Relaxed structures from a DFT study of GaCl3 adsorbed on fluorinated monoclinic HfO2(-111), with 18.3 F per nm²

They can include metastable forms and reference structures, such as a clean host or a free molecule. Learned potentials proposed many of the starting structures, and made any amorphous part.

A slab (Cl3F48GaHf36O48), relaxed in r2SCAN+rVV10 with the first 48 atoms held:
136
Lattice="11.8704 0 0 -4.9449 11.0328 0 0 0 32" pbc="T T F"
F 9.338 1.95 5.002
F 3.736 5.632 5
F -1.868 9.308 5
F 0.893 5.012 5.549
F 6.496 1.331 5.55
F 7.156 8.689 5.55
F 2.478 2.905 5.79
F 8.741 6.584 5.793
F 3.136 10.257 5.793
F -0.059 2.375 5.91
F 6.208 6.051 5.912
F 0.603 9.726 5.913
F 7.902 3.656 6.112
F 2.297 7.333 6.113
F -3.308 11.009 6.113
F 10.588 0.273 6.436
F 4.982 3.952 6.436
F -0.624 7.63 6.437
O 4.238 0.622 6.831
Hf 9.644 2.478 6.787
O -1.368 4.301 6.831
Hf 4.039 6.155 6.787
O 4.898 7.978 6.832
Hf -1.566 9.832 6.787
Hf 6.326 0.195 7.047
Hf 0.721 3.875 7.045
Hf 6.986 7.552 7.046
Hf 3.796 2.488 7.232
Hf -1.809 6.166 7.234
Hf 4.457 9.844 7.234
F 8.348 0.873 7.5
F 2.743 4.551 7.499
F -2.862 8.229 7.502
Hf 0.484 0.349 7.714
Hf 6.749 4.027 7.713
Hf 1.143 7.705 7.713
F 1.806 2.053 7.871
O 5.873 2.157 7.941
F 8.072 5.729 7.873
O 0.267 5.835 7.941
F 2.467 9.407 7.875
O 6.533 9.512 7.942
O -0.677 2.062 8.205
O 5.588 5.74 8.205
O -0.017 9.419 8.206
O 8.494 3.226 8.455
O 2.889 6.904 8.455
O -2.716 10.583 8.455
O 3.81 2.913 9.173
O -1.795 6.585 9.174
O 4.472 10.273 9.171
O 6.599 0.205 9.476
O 0.999 3.88 9.485
O 7.263 7.555 9.477
O 0.21 0.249 9.816
O 6.476 3.93 9.814
O 0.871 7.603 9.814
Hf 5.503 1.971 10.089
Hf -0.099 5.649 10.092
Hf 6.162 9.328 10.089
O 4.21 0.418 10.274
Hf -0.292 2.309 10.299
O -1.392 4.097 10.273
Hf 5.972 5.989 10.288
O 4.871 7.774 10.25
Hf 0.365 9.666 10.296
O 9.63 1.686 10.534
Hf 8.529 3.47 10.516
O 4.028 5.362 10.534
Hf 2.925 7.149 10.507
O -1.582 9.037 10.53
Hf -2.682 10.822 10.514
Hf 8.342 0.134 10.715
Hf 2.738 3.806 10.724
Hf -2.868 7.485 10.719
O 1.76 1.844 10.99
O 8.019 5.53 10.997
O 2.413 9.211 10.978
O 7.242 1.907 11.329
O 1.648 5.581 11.338
O -3.969 9.253 11.33
O 4.429 2.857 11.647
O -1.164 6.549 11.643
O 5.086 10.216 11.641
O 6.001 6.251 12.348
O -0.27 2.534 12.354
O 0.388 9.89 12.352
O 2.646 0.032 12.61
O 8.923 3.738 12.605
O 3.358 7.454 12.585
F 0.166 0.034 12.942
O 2.35 3.597 12.86
F 6.431 3.742 12.936
O -3.234 7.296 12.858
O 3.021 10.978 12.854
F 0.86 7.39 12.952
Hf 1.484 1.738 13.091
Hf 7.761 5.434 13.094
Hf 2.151 9.123 13.079
F 5.492 1.197 13.301
F -0.117 4.879 13.302
F 6.151 8.57 13.32
Hf 4.444 3.266 13.58
Hf -1.146 6.956 13.579
Hf 5.099 10.636 13.582
Hf 7.506 1.891 13.787
O 3.999 5.152 13.848
Hf 1.901 5.535 13.785
Hf -3.69 9.246 13.772
O 9.597 1.469 13.977
Hf -1.415 3.288 14.035
Hf 4.844 6.962 13.974
O -1.599 8.816 13.985
Hf -0.752 10.644 14.044
F 3.249 1.812 14.379
F -2.355 5.516 14.382
F 3.902 9.185 14.39
F 0.325 2.1 14.693
F 6.576 5.817 14.684
F 0.998 9.464 14.689
F 8.316 3.395 14.903
F 2.778 7.012 14.9
F -2.893 10.732 14.914
F 5.808 2.825 14.991
F 0.203 6.507 15.006
F 6.43 10.214 15.018
F 7.361 0.724 15.259
F 1.756 4.37 15.252
F 8.005 8.095 15.255
F 4.525 0.154 15.815
F -1.079 3.844 15.803
F 5.246 7.615 15.804
Cl 4.393 4.957 17.113
Ga 4.854 6.985 17.693
Cl 3.204 8.263 18.076
Cl 6.726 7.304 18.613

A slab (Cl3F48GaHf36O48), relaxed in r2SCAN+rVV10 with the first 48 atoms held:
136
Lattice="11.8704 0 0 -4.9449 11.0328 0 0 0 32" pbc="T T F"
F 9.338 1.95 5.002
F 3.736 5.632 5
F -1.868 9.308 5
F 0.893 5.012 5.549
F 6.496 1.331 5.55
F 7.156 8.689 5.55
F 2.478 2.905 5.79
F 8.741 6.584 5.793
F 3.136 10.257 5.793
F -0.059 2.375 5.91
F 6.208 6.051 5.912
F 0.603 9.726 5.913
F 7.902 3.656 6.112
F 2.297 7.333 6.113
F -3.308 11.009 6.113
F 10.588 0.273 6.436
F 4.982 3.952 6.436
F -0.624 7.63 6.437
O 4.238 0.622 6.831
Hf 9.644 2.478 6.787
O -1.368 4.301 6.831
Hf 4.039 6.155 6.787
O 4.898 7.978 6.832
Hf -1.566 9.832 6.787
Hf 6.326 0.195 7.047
Hf 0.721 3.875 7.045
Hf 6.986 7.552 7.046
Hf 3.796 2.488 7.232
Hf -1.809 6.166 7.234
Hf 4.457 9.844 7.234
F 8.348 0.873 7.5
F 2.743 4.551 7.499
F -2.862 8.229 7.502
Hf 0.484 0.349 7.714
Hf 6.749 4.027 7.713
Hf 1.143 7.705 7.713
F 1.806 2.053 7.871
O 5.873 2.157 7.941
F 8.072 5.729 7.873
O 0.267 5.835 7.941
F 2.467 9.407 7.875
O 6.533 9.512 7.942
O -0.677 2.062 8.205
O 5.588 5.74 8.205
O -0.017 9.419 8.206
O 8.494 3.226 8.455
O 2.889 6.904 8.455
O -2.716 10.583 8.455
O 3.813 2.909 9.186
O -1.794 6.587 9.176
O 4.477 10.271 9.166
O 6.6 0.207 9.484
O 1.01 3.894 9.51
O 7.263 7.558 9.486
O 0.212 0.253 9.817
O 6.472 3.927 9.82
O 0.876 7.599 9.817
Hf 5.501 1.975 10.118
Hf -0.124 5.66 10.111
Hf 6.173 9.327 10.089
O 4.213 0.418 10.275
Hf -0.283 2.323 10.305
O -1.402 4.1 10.258
Hf 5.977 5.992 10.297
O 4.863 7.779 10.255
Hf 0.364 9.667 10.286
O 9.644 1.686 10.546
Hf 8.53 3.468 10.514
O 4.02 5.361 10.537
Hf 2.937 7.156 10.486
O -1.584 9.04 10.508
Hf -2.683 10.823 10.514
Hf 8.355 0.13 10.703
Hf 2.765 3.779 10.74
Hf -2.849 7.486 10.735
O 1.766 1.847 10.992
O 8.031 5.525 10.976
O 2.422 9.203 10.975
O 7.255 1.9 11.334
O -3.969 9.259 11.34
O 1.644 5.584 11.375
O 5.087 10.198 11.63
O 4.423 2.835 11.703
O -1.151 6.558 11.664
O -0.218 2.649 12.345
O 6.016 6.298 12.329
O 0.368 9.852 12.339
O 2.63 0.027 12.588
O 8.887 3.716 12.615
O 3.228 7.365 12.611
O 3.03 10.957 12.826
F 0.135 0.082 12.914
O 2.37 3.601 12.911
F 6.423 3.761 12.903
O -3.253 7.307 12.858
Hf 1.49 1.742 13.091
Hf 7.739 5.451 13.058
Hf 2.118 9.127 13.065
F 0.81 7.376 13.173
F 5.541 1.163 13.309
F 6.135 8.582 13.318
F -0.093 5.011 13.439
Hf 2.038 5.606 13.523
Hf 5.083 10.624 13.571
Hf 7.597 1.892 13.723
Hf 4.512 3.272 13.69
O 4.056 5.17 13.737
Hf -1.229 6.986 13.677
Hf -3.704 9.293 13.742
O 9.693 1.484 13.845
O -1.648 8.888 13.955
Hf -0.758 10.676 14.042
Hf -1.386 3.339 14.051
Hf 4.864 7.001 14.062
F 3.291 1.753 14.323
F -2.435 5.473 14.372
F 3.891 9.126 14.352
F 0.349 2.16 14.688
F 6.559 5.763 14.673
F 1.015 9.56 14.685
F 6.047 2.747 14.939
F 2.784 6.924 14.924
F -2.968 10.818 14.875
F 8.467 3.285 14.958
F 6.415 10.232 15.006
F 7.574 0.676 15.195
F 1.587 4.628 15.232
F 8.003 8.123 15.224
F -0.294 6.792 15.333
F 4.456 0.125 15.844
F -1.02 3.902 15.817
F 5.208 7.5 15.84
Cl 4.122 3.84 16.45
Ga 2.04 4.251 17.125
Cl 1.159 2.434 17.715
Cl 1.772 6.101 18.077
